Relaxed structures from a DFT study of Co(acac)2 adsorbed on Al/Co-terminated CoAl(110) precovered with 5.0 CH3 per nm²

They can include metastable forms and reference structures, such as a clean host or a free molecule. Learned potentials proposed many of the starting structures, and made any amorphous part.

A slab (Al56C18Co57H38O4, net moment 0.2 μB), relaxed in rev-vdW-DF2 with the first 56 atoms held:
173
Lattice="13.9062 0 0 -4.6354 11.472 0 0 0 25" pbc="T T F"
Al 0 0 6
Al 6.953 0 6
Co 4.635 0.819 6
Co 11.589 0.819 6
Al 2.318 1.639 6
Al 9.271 1.639 6
Co 0 2.458 6
Co 6.953 2.458 6
Al 4.635 3.278 6
Al 11.589 3.278 6
Co 2.318 4.097 6
Co 9.271 4.097 6
Al 0 4.917 6
Al 6.953 4.917 6
Co -2.318 5.736 6
Co 4.635 5.736 6
Al 2.318 6.555 6
Al 9.271 6.555 6
Co 0 7.375 6
Co 6.953 7.375 6
Al -2.318 8.194 6
Al 4.635 8.194 6
Co 2.318 9.014 6
Co 9.271 9.014 6
Al 0 9.833 6
Al 6.953 9.833 6
Co -2.318 10.653 6
Co 4.635 10.653 6
Al 3.477 0 8.007
Al 10.43 0 8.007
Co 1.159 0.819 8.007
Co 8.112 0.819 8.007
Al 5.794 1.639 8.007
Al 12.747 1.639 8.007
Co 3.477 2.458 8.007
Co 10.43 2.458 8.007
Al 1.159 3.278 8.007
Al 8.112 3.278 8.007
Co -1.159 4.097 8.007
Co 5.794 4.097 8.007
Al 3.477 4.917 8.007
Al 10.43 4.917 8.007
Co 1.159 5.736 8.007
Co 8.112 5.736 8.007
Al -1.159 6.555 8.007
Al 5.794 6.555 8.007
Co 3.477 7.375 8.007
Co 10.43 7.375 8.007
Al 1.159 8.194 8.007
Al 8.112 8.194 8.007
Co -1.159 9.014 8.007
Co 5.794 9.014 8.007
Al -3.477 9.833 8.007
Al 3.477 9.833 8.007
Co 1.159 10.653 8.007
Co 8.112 10.653 8.007
Al 6.965 0 10.034
Co 4.63 0.788 10.014
Co 11.601 0.819 9.991
Al 2.344 1.652 10.041
Al 9.282 1.662 10.028
Co 0.017 2.451 10.009
Co 6.948 2.469 9.991
Al 4.616 3.262 10
Al 11.597 3.272 9.985
Co 2.304 4.092 10.028
Co 9.254 4.105 10.002
Al -0.009 4.898 10.021
Al 6.933 4.912 10.02
Co 4.627 5.741 10.001
Co 11.588 5.729 9.982
Al 2.324 6.561 10.014
Al 9.263 6.551 10.038
Co -0.001 7.369 9.972
Co 6.937 7.379 9.988
Al -2.321 8.194 10.007
Al 4.64 8.205 10.049
Co 2.336 9.002 9.988
Co 9.284 9.005 9.994
Al 0.007 9.831 10.026
Al 6.955 9.838 9.993
Co -2.305 10.667 10.02
Co 4.629 10.68 10.009
Al -4.63 11.458 10.028
Co 1.134 5.759 11.921
Co -1.161 8.983 11.914
Al 10.443 0.059 12.027
Co 1.224 0.88 11.959
Co 8.193 0.864 12.013
Al 5.828 1.567 11.99
Al 12.815 1.564 12.042
Co 10.546 2.537 11.98
Co 5.749 3.997 11.953
Co -1.258 4.085 11.967
Al 3.449 4.94 12.026
Al 10.368 4.994 12.017
Co 8.024 5.667 12.02
Al -1.182 6.53 12.031
Co 10.451 7.403 12.036
Al 8.151 8.118 11.985
Al 1.173 8.198 12.023
Co 5.888 9.056 11.989
Co 1.193 10.637 12.012
Co 8.051 10.563 11.999
Co 3.531 2.436 12.108
Al 8.114 3.236 12.082
Al 5.804 6.571 12.055
Co 3.499 7.367 12.067
Al 3.475 9.83 12.055
Al -3.499 9.866 12.059
Al 1.132 3.313 12.257
Al -1.134 11.43 12.335
C 11.92 2.836 13.593
C 4.448 3.75 13.594
C 6.666 10.275 13.629
H 5.582 3.962 13.718
H -1.496 3.856 13.781
C 8.028 1.65 13.938
C 7.384 6.139 13.944
H 6.161 9.28 13.861
C 1.814 10.208 13.935
C 10.767 6.78 13.976
H 10.935 2.903 14.102
C 3.573 7.372 14.114
H 7.681 10.2 14.078
Co 2.073 1.516 14.178
H 12.535 2.128 14.192
H 4.301 2.842 14.202
O 1.322 3.275 14.222
H 3.942 4.556 14.169
H 0.809 5.845 14.151
H -0.846 8.834 14.225
H 6.117 11.03 14.23
H 8.212 2.7 14.263
H 10.271 5.851 14.32
H 6.34 6.358 14.261
H 2.862 10.359 14.268
O -1.684 11.318 14.263
H 7.049 1.394 14.38
H -2.11 6.734 14.371
H 7.979 6.962 14.378
H 1.516 9.24 14.365
H 1.239 10.997 14.446
H 8.804 1.076 14.471
H 7.644 5.216 14.487
H 4.145 6.528 14.538
H 10.263 7.61 14.502
H 4.048 8.285 14.507
H 2.566 7.308 14.552
H -0.483 5.125 15.122
C 0.594 5.353 15.13
C -2.06 10.365 15.096
C 1.399 4.101 15.249
C -1.1 9.235 15.235
O 0.57 1.066 15.311
H -0.159 9.603 15.672
C -3.243 10.368 15.816
O 3.185 1.815 15.852
H 0.815 6.053 15.945
H -1.508 8.431 15.857
C -4.198 11.413 15.88
H 12.3 0.398 16.358
C 2.172 3.895 16.378
H -3.439 9.483 16.423
C 3.059 2.811 16.618
H 8.14 10.18 16.738
C 8.473 11.226 16.727
H 2.136 4.682 17.131
H 4.951 3.239 17.509
H 13.331 0.051 17.765
C 3.963 2.862 17.824
H 4.109 1.85 18.222
H 3.578 3.526 18.608

A slab (Al56C18Co57H38O4, net moment 3.5 μB), relaxed in rev-vdW-DF2 with the first 56 atoms held:
173
Lattice="13.9062 0 0 -4.6354 11.472 0 0 0 25" pbc="T T F"
Al 0 0 6
Al 6.953 0 6
Co 4.635 0.819 6
Co 11.589 0.819 6
Al 2.318 1.639 6
Al 9.271 1.639 6
Co 0 2.458 6
Co 6.953 2.458 6
Al 4.635 3.278 6
Al 11.589 3.278 6
Co 2.318 4.097 6
Co 9.271 4.097 6
Al 0 4.917 6
Al 6.953 4.917 6
Co -2.318 5.736 6
Co 4.635 5.736 6
Al 2.318 6.555 6
Al 9.271 6.555 6
Co 0 7.375 6
Co 6.953 7.375 6
Al -2.318 8.194 6
Al 4.635 8.194 6
Co 2.318 9.014 6
Co 9.271 9.014 6
Al 0 9.833 6
Al 6.953 9.833 6
Co -2.318 10.653 6
Co 4.635 10.653 6
Al 3.477 0 8.007
Al 10.43 0 8.007
Co 1.159 0.819 8.007
Co 8.112 0.819 8.007
Al 5.794 1.639 8.007
Al 12.747 1.639 8.007
Co 3.477 2.458 8.007
Co 10.43 2.458 8.007
Al 1.159 3.278 8.007
Al 8.112 3.278 8.007
Co -1.159 4.097 8.007
Co 5.794 4.097 8.007
Al 3.477 4.917 8.007
Al 10.43 4.917 8.007
Co 1.159 5.736 8.007
Co 8.112 5.736 8.007
Al -1.159 6.555 8.007
Al 5.794 6.555 8.007
Co 3.477 7.375 8.007
Co 10.43 7.375 8.007
Al 1.159 8.194 8.007
Al 8.112 8.194 8.007
Co -1.159 9.014 8.007
Co 5.794 9.014 8.007
Al -3.477 9.833 8.007
Al 3.477 9.833 8.007
Co 1.159 10.653 8.007
Co 8.112 10.653 8.007
Al 6.949 0.003 10.041
Co 4.657 0.8 9.998
Co 11.595 0.809 10.021
Al 9.265 1.636 9.991
Al 2.332 1.656 10.018
Co 0.011 2.465 10.024
Co 6.94 2.472 10.005
Al 4.643 3.287 10.033
Al 11.606 3.265 10.037
Co 2.315 4.076 10.033
Co 9.281 4.09 9.985
Al 0.012 4.912 9.995
Al 6.965 4.922 10.023
Co 4.635 5.743 9.994
Co 11.588 5.732 9.972
Al 9.276 6.55 9.975
Co -0.003 7.394 10.027
Co 6.951 7.372 9.988
Al -2.324 8.201 10.04
Al 4.628 8.192 9.982
Co 2.313 9.01 10.007
Co 9.28 9.023 10.023
Al -0.009 9.822 10.031
Al 6.953 9.829 10.048
Co -2.323 10.654 9.979
Co 4.627 10.658 9.987
Al 9.244 11.465 10.006
Al 2.318 6.545 10.054
Co 1.136 0.755 11.894
Al 3.444 0.041 12.003
Co 8.196 0.85 12.005
Co 10.347 2.361 11.985
Co 3.538 2.468 12.002
Al 8.106 3.314 12.017
Co -1.027 4.144 11.974
Co 5.861 4.116 12.023
Al 10.51 4.82 11.999
Al 3.468 4.935 12.04
Co 1.109 5.622 12.018
Co 8.235 5.78 11.965
Al -1.213 6.563 11.98
Co 10.328 7.29 11.959
Co 3.599 7.39 11.982
Al 8.056 8.218 12
Co 5.726 8.891 11.979
Al 3.473 9.888 12.003
Co 1.088 10.608 12.014
Al 5.82 11.381 12.02
Al 5.796 1.616 12.066
Al 12.704 1.722 12.083
Al 5.86 6.456 12.051
Al 1.21 8.12 12.069
Co -1.216 8.991 12.09
Al -3.431 9.812 12.087
Co 8.14 10.68 12.149
Al 1.228 3.139 12.44
C 8.965 2.108 13.627
C -0.429 5.38 13.618
C 9.634 6.044 13.616
C 4.29 8.655 13.607
C 0.938 9.408 13.774
H 8.513 1.108 13.913
C 4.164 1.877 13.893
H 0.664 5.588 13.851
H 3.851 7.655 13.905
C -2.229 9.247 13.93
H 1.165 10.524 13.856
Co 0.1 0.677 13.965
H 10.015 2.079 14.004
C 5.818 4.831 13.97
H 8.566 5.946 13.951
H 9.981 7.024 14.017
H 5.33 8.665 14.004
H -0.683 4.429 14.128
H 5.218 1.712 14.222
H 8.429 2.863 14.239
H 10.194 5.266 14.18
H -0.973 6.182 14.167
H -3.292 9.413 14.214
H 3.75 9.425 14.198
O 8.399 10.369 14.185
H 3.605 1.029 14.329
H 5.888 5.899 14.28
H 1.766 8.902 14.301
O 1.144 2.698 14.351
H 3.856 2.78 14.439
H 4.889 4.472 14.441
H -1.976 8.297 14.427
H 0.034 9.245 14.362
H -1.718 10.08 14.44
H 6.667 4.349 14.483
H 7.322 8.061 14.718
H 2.532 4.86 14.803
O 12.609 1.631 15.09
C 7.602 10.139 15.192
C 1.627 3.032 15.513
O 1.043 0.091 15.627
C 7.513 8.696 15.601
C 2.068 4.457 15.717
C 11.747 1.054 15.819
H 1.193 5.09 15.935
C 6.923 11.119 15.909
H 8.49 8.387 16.009
H 10.783 2.925 16.245
H 6.738 8.517 16.357
C 1.501 0.764 16.598
C 1.755 2.154 16.589
H 2.772 4.54 16.555
C 10.929 1.948 16.725
H 6.238 10.769 16.684
H 9.957 1.507 16.98
H 2.166 2.58 17.503
H -2.052 10.686 17.601
H 11.488 2.117 17.66
C -2.815 11.443 17.844
H -3.716 10.899 18.165
H 2.184 0.596 18.668

A slab (Al56C18Co57H38O4, net moment 0.9 μB), relaxed in rev-vdW-DF2 with the first 56 atoms held:
173
Lattice="13.9062 0 0 -4.6354 11.472 0 0 0 25" pbc="T T F"
Al 0 0 6
Al 6.953 0 6
Co 4.635 0.819 6
Co 11.589 0.819 6
Al 2.318 1.639 6
Al 9.271 1.639 6
Co 0 2.458 6
Co 6.953 2.458 6
Al 4.635 3.278 6
Al 11.589 3.278 6
Co 2.318 4.097 6
Co 9.271 4.097 6
Al 0 4.917 6
Al 6.953 4.917 6
Co -2.318 5.736 6
Co 4.635 5.736 6
Al 2.318 6.555 6
Al 9.271 6.555 6
Co 0 7.375 6
Co 6.953 7.375 6
Al -2.318 8.194 6
Al 4.635 8.194 6
Co 2.318 9.014 6
Co 9.271 9.014 6
Al 0 9.833 6
Al 6.953 9.833 6
Co -2.318 10.653 6
Co 4.635 10.653 6
Al 3.477 0 8.007
Al 10.43 0 8.007
Co 1.159 0.819 8.007
Co 8.112 0.819 8.007
Al 5.794 1.639 8.007
Al 12.747 1.639 8.007
Co 3.477 2.458 8.007
Co 10.43 2.458 8.007
Al 1.159 3.278 8.007
Al 8.112 3.278 8.007
Co -1.159 4.097 8.007
Co 5.794 4.097 8.007
Al 3.477 4.917 8.007
Al 10.43 4.917 8.007
Co 1.159 5.736 8.007
Co 8.112 5.736 8.007
Al -1.159 6.555 8.007
Al 5.794 6.555 8.007
Co 3.477 7.375 8.007
Co 10.43 7.375 8.007
Al 1.159 8.194 8.007
Al 8.112 8.194 8.007
Co -1.159 9.014 8.007
Co 5.794 9.014 8.007
Al -3.477 9.833 8.007
Al 3.477 9.833 8.007
Co 1.159 10.653 8.007
Co 8.112 10.653 8.007
Al 0.007 0.01 9.992
Co 4.642 0.817 9.998
Co 11.591 0.827 9.999
Al 2.321 1.645 10.041
Al 9.269 1.635 10.004
Co 0.011 2.461 10.008
Co 6.962 2.454 9.998
Al 4.643 3.274 9.989
Al 11.584 3.281 10.05
Co 2.32 4.088 10.007
Co 9.256 4.102 10.001
Al -0.011 4.912 9.993
Al 6.952 4.925 10.039
Co 4.636 5.729 9.995
Co 11.581 5.741 9.998
Al 2.304 6.546 10.036
Al 9.264 6.558 9.993
Co -0.014 7.378 9.991
Co 6.951 7.392 9.993
Al -2.322 8.201 10.037
Co 2.327 9.004 10.012
Co 9.27 9.02 9.989
Al 0.002 9.838 9.999
Al 6.96 9.843 10.043
Co 4.641 10.637 10.01
Co -2.318 10.659 9.999
Al 4.629 8.188 10.064
Al 2.329 11.459 10.051
Al 3.426 0.092 12.024
Co 1.061 0.809 12.009
Co 8.213 0.841 12.014
Al 5.848 1.58 12.013
Al 12.687 1.742 12.044
Co 10.342 2.366 12.02
Co 3.546 2.566 11.993
Co 5.708 4.079 11.977
Co -1.096 4.204 12.019
Al 10.478 4.834 12.033
Co 0.996 5.707 11.974
Co 8.204 5.786 12.008
Al 5.809 6.533 12.018
Al -1.248 6.667 12.05
Co 3.411 7.346 12.05
Co 10.331 7.303 11.994
Al 1.162 8.133 12.025
Al 8.083 8.27 12.03
Co -1.079 9.093 12.007
Al -3.438 9.771 12.015
Co 1.095 10.579 12.015
Co 8.222 10.752 11.987
Al 5.864 11.397 12.041
Al 1.209 3.231 12.082
Al 8.067 3.353 12.055
Al 3.419 5.002 12.06
Co 5.803 8.998 12.078
Al 3.459 9.844 12.101
C 8.883 2.104 13.628
C 5.008 2.796 13.561
C 8.95 7.048 13.626
C -0.359 10.374 13.61
C -4.288 10.992 13.62
C 0.328 4.505 13.652
H 0.832 0.525 13.864
H 8.467 1.096 13.928
H 3.934 2.766 13.91
H 5.397 3.802 13.893
H 8.474 6.047 13.887
C 3.511 6.465 13.938
H 0.728 10.423 13.921
H 9.93 2.128 14.024
H -0.74 4.434 13.995
H 0.698 5.497 14.013
H -0.734 9.387 13.989
H 9.977 6.999 14.053
C 6.002 8.752 14.091
H 8.608 11.04 14.083
H 5.538 2.053 14.201
H 0.878 3.74 14.24
H 3.362 5.395 14.224
H 8.405 7.797 14.233
H -3.713 10.248 14.211
H -0.853 11.138 14.247
H 8.322 2.829 14.254
H 4.462 6.741 14.419
H 2.691 6.989 14.451
H 6.247 7.736 14.452
H 5.026 9.012 14.526
H 6.755 9.433 14.519
H 10.334 0.224 15.546
H 0.757 8.296 15.533
H 1.765 1.914 15.743
H 6.698 5.45 15.686
C 1.222 8.474 16.518
H 3.864 9.103 16.537
C 1.848 9.843 16.542
C 3.239 9.996 16.538
C 5.36 11.373 16.545
O 7.861 0.901 16.564
Co 6.041 1.144 16.58
O 4.216 1.387 16.605
O 6.441 2.941 16.624
O 1.009 10.822 16.556
C 3.86 11.251 16.554
C 2.088 2.392 16.683
C 3.588 2.51 16.69
C 5.604 3.917 16.697
C 6.229 5.286 16.671
H 1.959 7.684 16.706
H 1.596 3.368 16.777
C 4.213 3.761 16.756
H 3.591 4.654 16.82
H 5.493 6.08 16.845
H 5.85 10.421 16.781
H 10.306 0.674 17.261
H 0.419 8.419 17.267
H 7.028 5.348 17.424
H 1.762 1.737 17.504

A slab (Al56C18Co57H38O4, net moment 1 μB), relaxed in rev-vdW-DF2 with the first 56 atoms held:
173
Lattice="13.9062 0 0 -4.6354 11.472 0 0 0 30" pbc="T T F"
Al 0 0 6
Al 6.953 0 6
Co 4.635 0.819 6
Co 11.589 0.819 6
Al 2.318 1.639 6
Al 9.271 1.639 6
Co 0 2.458 6
Co 6.953 2.458 6
Al 4.635 3.278 6
Al 11.589 3.278 6
Co 2.318 4.097 6
Co 9.271 4.097 6
Al 0 4.917 6
Al 6.953 4.917 6
Co -2.318 5.736 6
Co 4.635 5.736 6
Al 2.318 6.555 6
Al 9.271 6.555 6
Co 0 7.375 6
Co 6.953 7.375 6
Al -2.318 8.194 6
Al 4.635 8.194 6
Co 2.318 9.014 6
Co 9.271 9.014 6
Al 0 9.833 6
Al 6.953 9.833 6
Co -2.318 10.653 6
Co 4.635 10.653 6
Al 3.477 0 8.007
Al 10.43 0 8.007
Co 1.159 0.819 8.007
Co 8.112 0.819 8.007
Al 5.794 1.639 8.007
Al 12.747 1.639 8.007
Co 3.477 2.458 8.007
Co 10.43 2.458 8.007
Al 1.159 3.278 8.007
Al 8.112 3.278 8.007
Co -1.159 4.097 8.007
Co 5.794 4.097 8.007
Al 3.477 4.917 8.007
Al 10.43 4.917 8.007
Co 1.159 5.736 8.007
Co 8.112 5.736 8.007
Al -1.159 6.555 8.007
Al 5.794 6.555 8.007
Co 3.477 7.375 8.007
Co 10.43 7.375 8.007
Al 1.159 8.194 8.007
Al 8.112 8.194 8.007
Co -1.159 9.014 8.007
Co 5.794 9.014 8.007
Al -3.477 9.833 8.007
Al 3.477 9.833 8.007
Co 1.159 10.653 8.007
Co 8.112 10.653 8.007
Al 0.009 0.009 9.993
Co 4.642 0.816 9.998
Co 11.591 0.826 9.997
Al 2.323 1.644 10.045
Al 9.268 1.636 10.001
Co 0.013 2.46 10.009
Co 6.959 2.455 9.998
Al 4.643 3.274 9.993
Co 2.321 4.086 10.007
Co 9.256 4.102 10.001
Al -0.009 4.91 9.994
Al 6.951 4.925 10.044
Co 4.637 5.728 9.996
Co 11.581 5.739 10
Al 2.305 6.544 10.038
Al 9.262 6.558 9.997
Co -0.013 7.377 9.993
Co 6.948 7.394 9.997
Al -2.322 8.199 10.04
Co 2.328 9.003 10.011
Co 9.271 9.019 9.989
Al 0.004 9.837 10.001
Al 6.959 9.842 10.042
Co 4.637 10.642 10.002
Co -2.316 10.657 10
Al 11.585 3.28 10.05
Al 4.63 8.188 10.062
Al 2.326 11.46 10.051
Al 3.431 0.086 12.024
Co 1.064 0.803 12.011
Co 8.212 0.844 12.01
Al 5.844 1.582 12.019
Al 12.69 1.738 12.042
Co 10.344 2.358 12.017
Co 3.559 2.561 12.002
Al 8.069 3.347 12.049
Co 5.707 4.068 11.988
Co -1.095 4.201 12.02
Al 10.477 4.831 12.035
Co 1 5.702 11.977
Co 8.205 5.78 12.019
Al 5.808 6.528 12.024
Co 3.422 7.349 12.049
Co 10.326 7.299 12
Al 1.167 8.127 12.028
Al 8.084 8.272 12.035
Co -1.073 9.092 12.009
Al -3.435 9.766 12.019
Co 1.096 10.577 12.019
Co 8.224 10.749 11.985
Al 5.862 11.392 12.032
Al 1.214 3.226 12.086
Al 3.42 5 12.057
Al -1.247 6.664 12.051
Co 5.802 8.996 12.081
Al 3.466 9.848 12.087
C 8.898 2.076 13.639
C 5.003 2.816 13.626
C 8.947 7.06 13.634
C -0.35 10.348 13.635
C -4.294 10.986 13.619
C 0.332 4.496 13.65
H 0.825 0.515 13.873
H 8.489 1.071 13.95
H 5.414 3.823 13.93
H 8.452 6.066 13.891
C 3.578 6.501 13.944
H 9.952 2.104 14.014
H 3.946 2.793 13.999
H -0.738 4.427 13.987
H 0.697 5.489 14.014
H -0.73 9.362 14.01
H 0.731 10.397 13.957
H 9.954 7.002 14.1
C 5.863 8.984 14.121
H 8.6 11.03 14.079
H 5.557 2.065 14.228
H 8.346 2.832 14.235
H 0.876 3.733 14.247
H 3.338 5.453 14.243
H 8.389 7.813 14.227
H -3.727 10.236 14.211
H -0.873 11.121 14.235
H 4.562 6.701 14.396
H 2.825 7.104 14.475
H 6.261 8.033 14.518
H 4.852 9.096 14.544
H 6.491 9.789 14.534
H 10.984 4.481 15.235
H 10.152 3.184 16.117
C 10.734 4.105 16.245
H 8.064 4.55 16.164
H 5.952 5.542 16.578
H 11.674 3.886 16.766
C 8.567 5.257 16.825
H 6.067 7.313 16.816
C 9.953 5.148 16.996
C 6.319 6.332 17.246
C 7.805 6.243 17.461
O 10.652 5.918 17.756
H 5.799 6.264 18.213
O 8.291 7.134 18.256
Co 10.046 7.33 18.761
O -2.106 7.516 19.268
H 0.4 8.261 19.319
O 9.452 8.763 19.739
C -1.612 8.415 20.046
C -0.13 8.3 20.282
H 8.903 11.277 20.381
C -3.745 9.549 20.472
C -2.363 9.428 20.653
H 0.084 7.356 20.805
H 0.257 9.134 20.878
C 9.386 10.65 21.144
H -1.853 10.146 21.293
H 8.583 10.213 21.755
H -3.883 11.278 21.776
